Relaxed surfaces of Bi5Mo2Cl5O11 (P-1)

Miller indices refer to the conventional cell with roughly a = 3.9 Å, b = 3.8 Å, c = 52.0 Å, alpha = 90.6°, beta = 88.2°, gamma = 89.9°. A slab's termination, or an adsorbate's site, needn't be the most stable one. Unless it was free, the lattice is the bulk crystal's, which may come from another functional.

A (001) slab (10 Bi, 10 Cl, 4 Mo and 22 O atoms), relaxed in r2SCAN+rVV10 with the first 34 atoms held:
46
Lattice="3.832 0 0 0.0078 3.9174 0 0 0 64.9086" pbc="T T F"
O 3.103 3.26 13.359
Cl 1.183 1.309 15.2
Mo 0.854 0.944 17.444
O 2.952 1.171 17.458
O 1.014 3.135 17.458
O 1.126 1.259 19.256
Bi 2.74 2.744 20.21
O 2.86 0.958 21.464
O 0.953 2.914 21.491
Bi 0.922 0.913 22.734
Cl 2.877 2.932 24.082
Cl 0.96 0.979 26.336
Bi 2.88 2.938 27.684
O 2.876 0.979 28.932
O 0.964 2.938 28.955
Bi 0.96 0.979 30.203
Cl 2.88 2.938 31.551
Cl 0.96 0.979 33.802
Bi 2.88 2.938 35.15
O 2.876 0.979 36.398
O 0.964 2.938 36.42
Bi 0.96 0.979 37.669
Cl 2.88 2.938 39.016
Cl 0.96 0.979 41.268
Bi 2.879 2.938 42.615
O 2.876 0.979 43.864
O 0.964 2.938 43.886
Bi 0.959 0.979 45.135
Cl 2.88 2.938 46.482
Cl 0.963 0.985 48.736
Bi 2.918 3.004 50.084
O 2.887 1.003 51.327
O 0.979 2.959 51.355
Bi 1.099 1.173 52.609
O 1.187 3.035 7.294
Mo 1.186 2.851 8.949
O 1.184 1.118 9.154
O 3.103 3.114 9.415
O 1.187 3.184 11.239
O 3.098 1.264 11.504
Mo 3.103 3.447 11.704
O 2.721 2.67 53.544
O 2.832 0.797 55.339
O 0.897 2.757 55.34
Mo 2.994 2.987 55.355
Cl 2.667 2.625 57.601

A (001) slab (10 Bi, 10 Cl, 4 Mo and 22 O atoms), relaxed in r2SCAN+rVV10 with the first 36 atoms held:
46
Lattice="3.832 0 0 0.0078 3.9174 0 0 0 64.4981" pbc="T T F"
Cl 2.88 2.938 12.504
Cl 0.96 0.979 14.756
Bi 2.879 2.938 16.103
O 2.876 0.979 17.352
O 0.964 2.938 17.374
Bi 0.959 0.979 18.623
Cl 2.88 2.938 19.97
Cl 0.963 0.985 22.224
Bi 2.918 3.004 23.572
O 2.887 1.003 24.815
O 0.979 2.959 24.843
Bi 1.099 1.173 26.096
O 2.714 2.659 27.05
O 2.826 0.782 28.848
O 0.887 2.746 28.848
Mo 2.985 2.973 28.862
Cl 2.657 2.609 31.106
O 0.737 0.658 32.948
Mo 0.737 0.471 34.602
O 0.742 2.655 34.799
O 2.653 0.732 35.068
O 0.737 0.802 36.896
O 2.656 2.797 37.165
Mo 2.653 1.064 37.362
O 2.653 0.877 39.016
Cl 0.741 2.843 40.858
O 0.565 0.752 43.116
Mo 0.413 2.479 43.101
O 2.511 2.706 43.116
O 0.684 2.793 44.914
Bi 2.291 0.362 45.867
O 0.503 0.531 47.149
O 2.419 2.493 47.121
Bi 0.481 2.448 48.392
Cl 2.428 0.55 49.74
Cl 0.518 2.514 51.994
Cl 0.959 0.983 7.274
Bi 2.88 2.936 8.649
O 2.876 0.98 9.895
O 0.964 2.938 9.918
Bi 0.96 0.979 11.165
Bi 2.43 0.556 53.333
O 0.515 0.555 54.603
O 2.435 2.514 54.58
Bi 0.517 2.516 55.849
Cl 2.433 0.552 57.225

A (001) slab (20 Bi, 20 Cl, 8 Mo and 44 O atoms), relaxed in r2SCAN+rVV10 with the first 47 atoms held:
92
Lattice="3.832 0 0 0.0078 3.9174 0 0 0 117.0785" pbc="T T F"
Cl 2.88 2.938 31.551
Cl 0.96 0.979 33.802
Bi 2.88 2.938 35.15
O 2.876 0.979 36.398
O 0.964 2.938 36.42
Bi 0.96 0.979 37.669
Cl 2.88 2.938 39.016
Cl 0.96 0.979 41.268
Bi 2.879 2.938 42.615
O 2.876 0.979 43.864
O 0.964 2.938 43.886
Bi 0.959 0.979 45.135
Cl 2.88 2.938 46.482
Cl 0.963 0.985 48.736
Bi 2.918 3.004 50.084
O 2.887 1.003 51.327
O 0.979 2.959 51.355
Bi 1.099 1.173 52.609
O 2.714 2.659 53.563
O 2.826 0.782 55.36
O 0.887 2.746 55.36
Mo 2.985 2.973 55.375
Cl 2.657 2.609 57.619
O 0.737 0.658 59.46
Mo 0.737 0.471 61.114
O 0.742 2.655 61.311
O 2.653 0.732 61.581
O 0.737 0.802 63.408
O 2.656 2.797 63.677
Mo 2.653 1.064 63.875
O 2.653 0.877 65.529
Cl 0.741 2.843 67.37
O 0.565 0.752 69.628
Mo 0.413 2.479 69.614
O 2.511 2.706 69.628
O 0.684 2.793 71.426
Bi 2.291 0.362 72.38
O 2.419 2.493 73.633
O 0.503 0.531 73.661
Bi 0.481 2.448 74.904
Cl 2.428 0.55 76.252
Cl 0.518 2.514 78.506
Bi 2.431 0.556 79.854
O 0.515 0.555 81.124
O 2.435 2.514 81.102
Bi 0.519 2.514 82.373
Cl 2.431 0.555 83.72
O 1.182 3.028 7.53
Mo 1.182 2.844 9.185
O 1.179 1.11 9.391
O 3.098 3.107 9.651
O 1.182 3.176 11.475
O 3.093 1.256 11.741
Mo 3.098 3.439 11.94
O 3.098 3.252 13.595
Cl 1.176 1.302 15.294
Mo 0.846 0.936 17.537
O 2.943 1.166 17.552
O 1.008 3.125 17.552
O 1.117 1.25 19.348
Bi 2.749 2.756 20.281
O 2.864 0.962 21.531
O 0.954 2.92 21.559
Bi 0.926 0.921 22.801
Cl 2.878 2.934 24.142
Cl 0.96 0.98 26.356
Bi 2.88 2.939 27.696
O 2.876 0.98 28.943
O 0.964 2.939 28.966
Bi 0.96 0.98 30.213
Cl 0.519 2.515 85.932
Bi 2.431 0.556 87.273
O 0.515 0.556 88.543
O 2.435 2.515 88.52
Bi 0.519 2.515 89.79
Cl 2.431 0.556 91.13
Cl 0.519 2.516 93.342
Bi 2.431 0.557 94.682
O 2.435 2.516 95.929
O 0.515 0.557 95.952
Bi 0.518 2.516 97.2
Cl 2.431 0.558 98.54
Cl 0.521 2.522 100.754
Bi 2.465 0.618 102.094
O 2.445 2.537 103.336
O 0.528 0.577 103.364
Bi 0.65 2.701 104.615
O 2.272 0.285 105.549
O 0.448 0.372 107.346
O 2.391 2.33 107.345
Mo 2.544 0.601 107.361
Cl 2.218 0.24 109.607
